Relaxed surfaces of TbCoO3 (Pnma)

Miller indices refer to the conventional cell with roughly a = 5.4 Å, b = 7.4 Å, c = 5.2 Å. A slab's termination, or an adsorbate's site, needn't be the most stable one. Unless it was free, the lattice is the bulk crystal's, which may come from another functional.

A (120) slab (16 Co, 48 O and 16 Tb atoms), relaxed in r2SCAN+U:
80
Lattice="5.1618 0 0 0 13.0818 0 0 0 27.294" pbc="T T F"
O 3.468 11.801 7.838
O 1.436 5.585 7.951
Tb 2.7 9.796 8.247
O 4.638 3.486 8.339
O 0.539 10.091 8.409
Co 2.613 0.155 8.502
O 4.098 7.905 8.549
Tb 2.473 3.633 8.553
Co 2.634 6.745 8.554
O 1.551 1.658 8.885
O 4.052 0.83 9.351
O 1.619 7.895 9.504
Tb 4.989 11.861 9.633
Co 5.097 2.39 9.753
O 3.127 5.533 9.778
Tb 0.162 5.875 9.834
Co 0.015 8.918 9.793
O 2.013 12.304 9.931
O 3.611 10.027 10.197
O 1.027 3.891 10.446
O 3.571 3.077 10.738
O 1.028 10.018 11.074
Tb 2.62 1.073 11.242
O 4.659 7.681 11.205
O 0.436 1.405 11.427
Co 2.575 4.602 11.358
Co 2.558 11.142 11.403
Tb 2.5 8.155 11.616
O 4.122 12.216 11.709
O 1.534 6.119 11.922
O 4.11 5.278 12.285
Tb 5.071 3.257 12.64
O 1.558 12.262 12.583
Co 5.135 6.797 12.832
O 3.05 9.999 12.844
Co 5.161 0.274 12.884
O 2.095 3.634 12.923
Tb 0.083 10.389 13.104
O 3.621 1.381 13.236
O 0.994 8.332 13.524
O 3.575 7.525 13.77
O 1.04 1.395 14.058
Tb 2.664 5.469 14.19
Co 2.58 2.502 14.41
O 4.676 12.223 14.371
O 0.469 5.858 14.45
Co 2.554 9.06 14.462
O 4.139 3.596 14.711
Tb 2.49 12.601 14.654
O 1.529 10.579 15.009
O 4.114 9.739 15.372
O 1.541 3.642 15.585
Tb 5.08 7.702 15.678
O 3.017 1.371 15.867
Co 5.139 4.716 15.891
Co 5.156 11.256 15.936
Tb 0.039 1.703 16.052
O 2.078 8.177 16.089
O 3.609 5.84 16.22
O 0.99 12.78 16.556
O 3.608 11.967 16.848
O 1.03 5.831 17.097
O 4.594 3.554 17.363
Co 2.516 0.386 17.541
Co 2.596 6.939 17.501
Tb 2.743 9.982 17.46
O 0.546 10.324 17.516
Tb 2.408 3.996 17.661
O 4.2 7.963 17.79
O 1.471 1.946 17.943
O 4.132 1.118 18.409
O 1.517 7.953 18.745
Co 0.054 9.112 18.74
Tb 5.054 12.224 18.741
Co 0.032 2.621 18.792
O 3.12 5.766 18.885
Tb 0.119 6.062 19.047
O 2.058 12.372 18.955
O 4.017 10.273 19.343
O 0.887 4.056 19.456

A (110) slab (12 Co, 36 O and 12 Tb atoms), relaxed in r2SCAN+U:
60
Lattice="5.1618 0 0 0 9.1525 0 0 0 28.6537" pbc="T T F"
O 3.078 9.008 7.713
O 0.94 7.266 8.025
Tb 0.074 0.09 8.052
O 1.185 2.13 8.192
Co 2.487 7.816 8.914
Co 5.151 3.051 9.125
O 3.695 4.166 9.518
Tb 5.158 6.051 9.687
O 4.585 1.507 9.83
O 4.165 8.069 9.975
O 1.583 8.979 10.032
Tb 2.421 1.915 10.111
O 2.133 6.317 10.125
O 1.018 3.883 10.368
Co 2.662 4.76 11.033
Co 5.159 0.158 11.063
O 4.191 5.686 11.739
Tb 2.698 7.624 11.878
O 3.12 3.149 11.96
O 1.047 1.448 12.088
O 3.637 0.516 12.168
O 0.509 7.916 12.251
Tb 0.117 3.497 12.474
O 1.596 5.405 12.58
Co 2.616 1.782 13.194
Co 0.039 6.353 13.252
O 3.641 7.276 13.921
Tb 5.098 0.085 14.03
O 4.178 2.157 14.316
O 1.597 3.008 14.338
O 4.709 4.797 14.255
O 2.128 0.369 14.398
Tb 2.517 5.081 14.624
O 1.06 7.042 14.733
Co 2.62 7.965 15.402
Co 0.035 3.384 15.459
O 4.177 8.913 16.074
Tb 2.698 1.669 16.18
O 3.09 6.402 16.402
O 1.056 4.65 16.485
O 3.628 3.718 16.566
O 0.54 2.016 16.694
Tb 0.117 6.694 16.776
O 1.61 8.632 16.915
Co 0.081 0.406 17.621
Co 2.578 5.007 17.591
O 3.599 1.282 18.285
Tb 5.002 3.25 18.543
O 4.714 8.001 18.528
O 4.164 5.339 18.622
O 1.584 6.249 18.679
O 2.004 3.659 18.823
Tb 2.577 8.267 18.966
O 1.114 0.999 19.135
Co 2.571 2.114 19.529
Co 5.068 6.502 19.74
O 3.765 3.036 20.462
Tb 2.655 5.076 20.601
O 3.521 7.052 20.628
O 0.497 5.31 20.941

A (100) slab (8 Co, 24 O and 8 Tb atoms), relaxed in r2SCAN+U:
40
Lattice="5.1618 0 0 0 7.3924 0 0 0 25.6547" pbc="T T F"
O 0.895 3.848 7.858
O 0.895 7.241 7.858
Tb 0.112 1.848 8.527
O 2.963 5.544 8.63
O 2.284 1.848 8.824
Co 2.429 3.786 8.862
Co 2.429 7.303 8.862
Tb 0.036 5.544 9.029
O 4.13 0.328 9.868
O 4.13 3.368 9.868
O 1.608 4.038 10.469
O 1.608 7.051 10.469
Tb 2.747 1.848 11.102
O 4.7 5.544 11.314
O 0.5 1.848 11.502
Co 0.01 3.708 11.453
Co 0.01 7.38 11.453
Tb 2.544 5.544 11.89
O 3.631 0.345 12.567
O 3.631 3.352 12.567
O 1.05 4.041 13.087
O 1.05 7.048 13.087
Tb 5.125 1.848 13.764
Co 2.591 0.012 14.202
Co 2.591 3.684 14.202
O 3.081 5.544 14.153
O 2.119 1.848 14.341
Tb 0.166 5.544 14.552
O 4.189 0.342 15.186
O 4.189 3.354 15.186
O 1.549 4.024 15.786
O 1.549 7.064 15.786
Tb 2.617 1.848 16.626
Co 5.01 0.09 16.792
Co 5.01 3.606 16.792
O 4.865 5.544 16.831
O 0.382 1.848 17.024
Tb 2.693 5.544 17.127
O 3.476 0.152 17.797
O 3.476 3.545 17.797

A (210) slab (20 Co, 60 O and 20 Tb atoms), relaxed in r2SCAN+U:
100
Lattice="5.1618 0 0 0 15.7388 0 0 0 28.0532" pbc="T T F"
O 1.759 5.305 8.014
O 0.909 12.888 7.959
O 2.928 14.74 7.985
Co 2.736 0.725 8.094
O 4.759 6.875 8.1
O 4.004 1.758 8.555
Tb 2.647 7.369 8.558
O 3.578 9.496 8.635
Tb 0.016 14.713 8.679
Co 0.182 5.487 8.972
Co 2.41 13.152 9.01
Tb 5.118 10.998 9.087
O 1.374 0.914 9.175
Tb 2.618 3.721 9.237
O 1.13 9.086 9.335
O 0.483 3.582 9.695
O 2.067 11.508 9.755
O 4.127 13.173 10.008
O 3.672 5.404 10.131
Co 5.083 1.837 10.186
Co 2.615 9.738 10.217
O 1.552 14.081 10.338
O 1.013 6.174 10.461
O 4.581 0.015 10.628
O 3.089 7.925 10.711
O 3.542 2.541 11.071
Tb 0.129 8.159 11.116
O 4.245 10.449 11.104
Tb 2.432 0.235 11.248
Co 2.609 6.259 11.479
Co 5.124 14.077 11.48
O 0.975 2.019 11.822
Tb 5.07 4.397 11.771
Tb 2.704 12.192 11.802
O 1.614 9.969 11.902
O 2.11 4.53 12.205
O 0.512 12.45 12.269
O 3.572 14.158 12.594
Co 2.564 2.767 12.749
O 4.139 6.277 12.667
Co 0.05 10.655 12.753
O 1.575 7.122 12.905
O 0.992 15.001 12.856
O 4.707 8.861 13.239
O 3.051 0.996 13.277
O 4.124 3.467 13.66
Tb 2.524 9.03 13.716
O 3.638 11.338 13.658
Tb 0.078 1.155 13.765
Co 0.002 7.185 14.009
Co 2.583 15.029 14.044
Tb 2.658 5.321 14.289
Tb 5.105 13.185 14.337
O 1.543 3.008 14.394
O 1.057 10.877 14.395
O 0.47 5.48 14.776
O 2.126 13.354 14.814
O 4.156 15.093 15.148
O 3.573 7.214 15.197
Co 5.145 3.709 15.304
Co 2.631 11.56 15.3
O 1.558 0.199 15.386
O 0.991 8.057 15.46
O 4.691 1.946 15.848
O 3.093 9.765 15.784
O 3.556 4.457 16.231
O 4.195 12.246 16.152
Tb 2.489 2.079 16.282
Tb 0.124 10.023 16.251
Co 0.028 0.217 16.574
Co 2.543 8.138 16.573
Tb 5.012 6.241 16.805
O 1.664 11.766 16.949
Tb 2.71 14.056 16.938
O 0.961 3.935 16.982
O 0.508 14.29 17.343
O 2 6.461 17.426
O 3.594 0.302 17.592
O 4.133 8.134 17.716
Co 0.034 12.477 17.836
O 1.091 1.072 17.923
Co 2.502 4.639 17.867
O 1.546 9.042 18.045
O 4.648 10.707 18.299
O 3.064 2.894 18.358
O 3.711 13.128 18.719
Tb 0.037 2.755 18.817
O 3.955 5.562 18.879
Co 4.991 9.063 19.044
Tb 2.537 11.217 18.966
Co 2.762 0.989 19.082
Tb 2.597 7.502 19.375
O 0.997 12.719 19.418
O 1.424 4.718 19.498
Tb 0.066 14.846 19.495
O 4.34 1.171 20.039
Co 0.155 5.751 19.959
O 2.178 15.34 19.954
O 0.347 7.475 20.068
O 3.49 9.326 20.094

A (302) slab (28 Co, 84 O and 28 Tb atoms), relaxed in r2SCAN+U with the first 51 atoms held:
140
Lattice="7.3924 0 0 0 18.8756 0 0 0 25.4722" pbc="T T F"
Tb 1.848 17.634 10.885
O 5.544 8.79 11.017
Tb 5.544 14.379 11.043
O 0.349 15.709 11.072
O 3.347 15.709 11.072
O 5.544 4.348 11.21
Co 0 4.809 11.382
Co 3.696 4.809 11.382
O 1.848 5.27 11.554
O 1.848 0.828 11.747
O 4.046 12.785 11.692
O 7.043 12.785 11.692
Tb 1.848 14.116 11.722
Tb 5.544 10.86 11.879
Co 0 1.149 12.12
Co 3.696 1.149 12.12
O 0.349 3.051 12.117
O 3.347 3.051 12.117
O 4.046 18.123 12.123
O 7.043 18.123 12.123
Tb 1.848 10.314 12.361
O 5.544 1.47 12.493
Tb 5.544 7.058 12.519
O 0.349 8.388 12.548
O 3.347 8.388 12.548
O 5.544 15.904 12.686
Co 0 16.365 12.858
Co 3.696 16.365 12.858
O 1.848 16.825 13.03
O 4.046 5.465 13.168
O 7.043 5.465 13.168
Tb 1.848 6.795 13.197
O 1.848 12.383 13.223
Tb 5.544 3.539 13.355
O 4.046 10.802 13.599
O 7.043 10.802 13.599
Co 0 12.704 13.596
Co 3.696 12.704 13.596
O 0.349 14.607 13.593
O 3.347 14.607 13.593
Tb 1.848 2.994 13.837
O 0.349 1.068 14.024
O 3.347 1.068 14.024
O 5.544 13.025 13.969
Tb 5.544 18.613 13.994
O 5.544 8.583 14.162
Co 0 9.044 14.334
Co 3.696 9.044 14.334
O 1.848 9.505 14.506
O 4.046 17.02 14.644
O 7.043 17.02 14.644
O 3.924 2.333 7.847
O 7.165 2.333 7.847
O 0.177 5.939 7.758
O 3.519 5.939 7.758
Co 3.853 4.171 7.941
Co 7.235 4.171 7.941
O 0.319 11.487 8.109
O 3.377 11.487 8.109
Tb 1.848 13.369 8.119
Tb 5.544 10.302 8.249
O 5.544 0.254 8.348
O 5.544 4.594 8.365
Co 0.001 0.6 8.563
Co 3.695 0.6 8.563
O 1.848 0.871 8.707
O 4.053 8.678 8.717
O 7.036 8.678 8.717
Tb 5.544 6.796 8.787
Tb 1.848 9.94 8.834
O 1.848 15.499 8.751
O 3.883 13.893 9.136
O 7.205 13.893 9.136
Tb 1.848 6.108 9.281
Co 0.051 15.79 9.261
Co 3.646 15.79 9.261
O 0.217 17.677 9.303
O 3.48 17.677 9.303
O 5.544 16.006 9.525
Tb 5.544 2.675 9.582
O 0.441 4.154 9.637
O 3.255 4.154 9.637
O 5.544 11.72 9.8
Co 0.014 12.133 9.899
Co 3.682 12.133 9.899
O 1.848 12.528 10.123
Tb 1.848 2.457 10.173
O 1.848 8.158 10.202
O 4.006 1.236 10.268
O 7.082 1.236 10.268
Tb 5.544 18.073 10.312
O 4.099 6.58 10.622
O 6.989 6.58 10.622
Co 3.716 8.486 10.603
Co 7.372 8.486 10.603
O 0.351 10.381 10.655
O 3.345 10.381 10.655
Tb 1.848 18.381 14.739
Tb 5.544 15.083 14.839
O 1.848 5.004 14.886
O 4.051 3.507 15.123
O 7.038 3.507 15.123
Co 3.71 5.407 15.123
Co 7.379 5.407 15.123
O 0.33 7.298 15.141
O 3.367 7.298 15.141
Tb 1.848 14.525 15.344
O 5.544 5.77 15.506
Tb 5.544 11.279 15.451
O 0.318 12.476 15.543
O 3.378 12.476 15.543
O 5.544 1.327 15.607
Co 3.711 1.723 15.817
Co 7.378 1.723 15.817
O 1.848 2.092 15.907
O 4.067 9.657 16.112
O 7.022 9.657 16.112
Tb 5.544 7.923 16.212
O 1.848 16.639 16.193
Tb 1.848 10.607 16.415
O 3.895 15.02 16.389
O 7.194 15.02 16.389
Co 3.734 16.959 16.464
Co 7.355 16.959 16.464
O 0.198 18.828 16.602
O 3.499 18.828 16.602
Tb 1.848 7.141 16.802
Tb 5.544 3.951 16.899
O 5.544 17.236 16.998
O 0.266 5.381 17.075
O 3.43 5.381 17.075
Co 3.73 13.354 17.089
Co 7.359 13.354 17.089
Tb 1.848 3.72 17.237
O 5.544 12.885 17.156
O 1.848 13.27 17.478
Tb 5.544 0.515 17.603
O 4.005 2.419 17.597
O 7.083 2.419 17.597
O 1.848 8.965 17.767

A (201) slab (20 Co, 60 O and 20 Tb atoms), relaxed in r2SCAN+U:
100
Lattice="7.3924 0 0 0 11.649 0 0 0 27.3361" pbc="T T F"
O 2.14 2.013 7.376
Co 3.296 0.988 7.942
Tb 1.821 6.636 8.159
O 0.247 4.782 8.372
O 3.38 4.779 8.4
O 1.857 8.827 8.507
Tb 5.589 3.68 8.65
O 3.576 11.078 8.675
O 0.236 10.994 8.785
Co 0.063 9.194 9.024
Co 3.645 9.164 8.988
O 3.894 7.305 9.078
O 7.182 7.266 9.099
Tb 1.764 3.317 9.197
O 5.541 9.525 9.199
O 4.124 1.924 9.252
O 6.973 2.098 9.392
Tb 5.726 0.09 9.7
O 5.53 5.239 10.05
Co 0 5.634 10.096
Co 3.663 5.62 10.089
O 1.835 6.054 10.233
Tb 1.823 11.187 10.313
O 1.849 1.726 10.831
Tb 5.552 7.925 10.781
O 0.365 9.279 10.831
O 3.297 9.313 10.778
O 3.335 3.961 11.014
O 0.316 4.005 11.091
Co 3.701 2.074 11.224
Co 7.367 2.138 11.257
O 4.121 0.196 11.467
O 7.039 0.21 11.518
O 5.531 2.499 11.611
Tb 1.85 7.802 11.668
O 4.027 6.518 11.776
O 7.055 6.526 11.777
Tb 5.547 4.642 12.242
O 5.552 9.656 12.325
Co 3.728 10.213 12.441
Co 7.38 10.201 12.474
O 1.854 10.7 12.555
Tb 1.851 4.117 12.771
O 3.333 2.222 13.144
O 0.374 2.234 13.2
Tb 5.546 0.926 13.284
O 1.847 6.29 13.345
O 0.346 8.548 13.427
O 3.347 8.544 13.406
Co 7.391 6.647 13.671
Co 3.695 6.651 13.665
O 4.042 4.751 13.909
O 7.044 4.755 13.93
O 5.543 7.008 13.991
Tb 1.849 0.723 14.052
O 4.07 11.064 14.136
O 7.029 11.077 14.192
Tb 5.547 9.181 14.565
O 5.551 2.599 14.781
Co 0.031 3.085 14.895
Co 3.683 3.097 14.862
O 1.856 3.642 15.011
Tb 1.851 8.656 15.094
O 0.331 6.78 15.56
O 3.359 6.772 15.559
Tb 5.546 5.496 15.669
O 1.835 10.799 15.725
O 3.343 1.439 15.818
O 0.425 1.453 15.869
Co 0.005 11.225 16.112
Co 3.671 11.16 16.079
O 4.012 9.294 16.246
O 7.031 9.338 16.322
O 4.061 4.019 16.505
O 5.546 11.573 16.506
O 6.993 3.986 16.558
Tb 1.855 5.373 16.555
Tb 5.519 2.112 17.024
O 5.532 7.245 17.103
Co 3.696 7.664 17.241
Co 7.359 7.678 17.247
O 1.834 8.059 17.286
Tb 2.03 1.56 17.636
O 3.277 11.201 17.945
O 1.845 3.774 18.137
Tb 5.46 9.981 18.139
O 0.427 11.375 18.084
O 3.486 6.033 18.237
Co 3.759 4.104 18.312
Co 7.341 4.135 18.348
O 0.198 5.993 18.258
O 3.933 2.305 18.551
O 7.272 2.22 18.661
Tb 1.893 9.618 18.687
O 5.553 4.471 18.829
O 7.076 8.519 18.936
O 3.943 8.517 18.964
Tb 5.517 6.663 19.177
Co 6.992 0.661 19.394
O 5.836 11.285 19.96
